Relaxed structures: LaCo2Ga5

Films of LaCo2Ga5 were cut with (010) or (100) faces. Each has the bulk's composition, and bare surfaces. Indices refer to the conventional cell of the ordered crystal (Immm). The in-plane lattice was held at the bulk's, and all atoms relaxed.

The (010) surface of LaCo2Ga5 (Immm), 10.2 Å film, relaxed in r2SCAN:
24
Lattice="9.8177 0 0 0 4.0102 0 0 0 22.4659" pbc="T T F"
Ga 2.124 2.005 6.59
Ga 7.694 2.005 6.59
Ga 0 0 7.404
Co 2.235 0 7.713
Co 7.583 0 7.713
La 4.909 2.005 8.045
Ga 1.462 2.005 9.171
Ga 8.356 2.005 9.171
Ga 3.18 0 9.903
Ga 6.638 0 9.903
La 0 0 11.233
Co 2.656 2.005 11.233
Ga 4.909 2.005 11.233
Co 7.162 2.005 11.233
Ga 3.18 0 12.563
Ga 6.638 0 12.563
Ga 1.462 2.005 13.295
Ga 8.356 2.005 13.295
La 4.909 2.005 14.421
Co 2.235 0 14.753
Co 7.583 0 14.753
Ga 0 0 15.062
Ga 2.124 2.005 15.876
Ga 7.694 2.005 15.876

The (010) surface of LaCo2Ga5 (Immm), 10.2 Å film, relaxed in PBEsol:
24
Lattice="9.6982 0 0 0 3.9694 0 0 0 22.4659" pbc="T T F"
Ga 2.1 1.985 6.559
Ga 7.598 1.985 6.559
Ga 0 0 7.427
Co 2.244 0 7.714
Co 7.454 0 7.714
La 4.849 1.985 8.061
Ga 1.441 1.985 9.158
Ga 8.257 1.985 9.158
Ga 3.182 0 9.905
Ga 6.516 0 9.905
La 0 0 11.233
Co 2.593 1.985 11.233
Ga 4.849 1.985 11.233
Co 7.106 1.985 11.233
Ga 3.182 0 12.561
Ga 6.516 0 12.561
Ga 1.441 1.985 13.308
Ga 8.257 1.985 13.308
La 4.849 1.985 14.405
Co 2.244 0 14.752
Co 7.454 0 14.752
Ga 0 0 15.039
Ga 2.1 1.985 15.906
Ga 7.598 1.985 15.906

The (100) surface of LaCo2Ga5 (Immm), 9.9 Å film, relaxed in r2SCAN:
40
Lattice="6.8304 0 0 0 9.8177 0 0 0 20.9391" pbc="T T F"
Ga 0 4.909 6.306
Ga 2.134 1.686 6.48
Ga 4.696 1.686 6.48
Ga 2.134 8.132 6.48
Ga 4.696 8.132 6.48
Co 0 2.664 6.589
La 3.415 4.909 6.569
Co 0 7.153 6.589
La 0 0 8.313
Ga 3.415 0 8.285
Ga 1.32 3.35 8.476
Ga 5.51 3.35 8.476
Ga 1.32 6.468 8.476
Ga 5.51 6.468 8.476
Co 3.415 2.288 8.723
Co 3.415 7.53 8.723
Ga 2.008 1.416 10.47
Ga 4.823 1.416 10.47
Co 0 2.636 10.47
Ga 0 4.909 10.47
La 3.415 4.909 10.47
Co 0 7.182 10.47
Ga 2.008 8.402 10.47
Ga 4.823 8.402 10.47
Co 3.415 2.288 12.216
Co 3.415 7.53 12.216
Ga 1.32 3.35 12.463
Ga 5.51 3.35 12.463
Ga 1.32 6.468 12.463
Ga 5.51 6.468 12.463
La 0 0 12.626
Ga 3.415 0 12.654
Co 0 2.664 14.35
La 3.415 4.909 14.37
Co 0 7.153 14.35
Ga 2.134 1.686 14.459
Ga 4.696 1.686 14.459
Ga 2.134 8.132 14.459
Ga 4.696 8.132 14.459
Ga 0 4.909 14.633

The (100) surface of LaCo2Ga5 (Immm), 9.9 Å film, relaxed in PBEsol:
40
Lattice="6.8304 0 0 0 9.6982 0 0 0 20.9391" pbc="T T F"
Ga 0 4.849 6.326
Ga 2.128 1.619 6.503
Ga 4.702 1.619 6.503
Ga 2.128 8.079 6.503
Ga 4.702 8.079 6.503
Co 0 2.599 6.629
La 3.415 4.849 6.626
Co 0 7.099 6.629
Ga 3.415 0 8.35
La 0 0 8.353
Ga 1.319 3.332 8.492
Ga 5.511 3.332 8.492
Ga 1.319 6.366 8.492
Ga 5.511 6.366 8.492
Co 3.415 2.292 8.715
Co 3.415 7.406 8.715
Ga 2.019 1.397 10.47
Ga 4.811 1.397 10.47
Co 0 2.582 10.47
Ga 0 4.849 10.47
La 3.415 4.849 10.47
Co 0 7.117 10.47
Ga 2.019 8.301 10.47
Ga 4.811 8.301 10.47
Co 3.415 2.292 12.224
Co 3.415 7.406 12.224
Ga 1.319 3.332 12.447
Ga 5.511 3.332 12.447
Ga 1.319 6.366 12.447
Ga 5.511 6.366 12.447
La 0 0 12.587
Ga 3.415 0 12.589
Co 0 2.599 14.31
La 3.415 4.849 14.313
Co 0 7.099 14.31
Ga 2.128 1.619 14.436
Ga 4.702 1.619 14.436
Ga 2.128 8.079 14.436
Ga 4.702 8.079 14.436
Ga 0 4.849 14.613
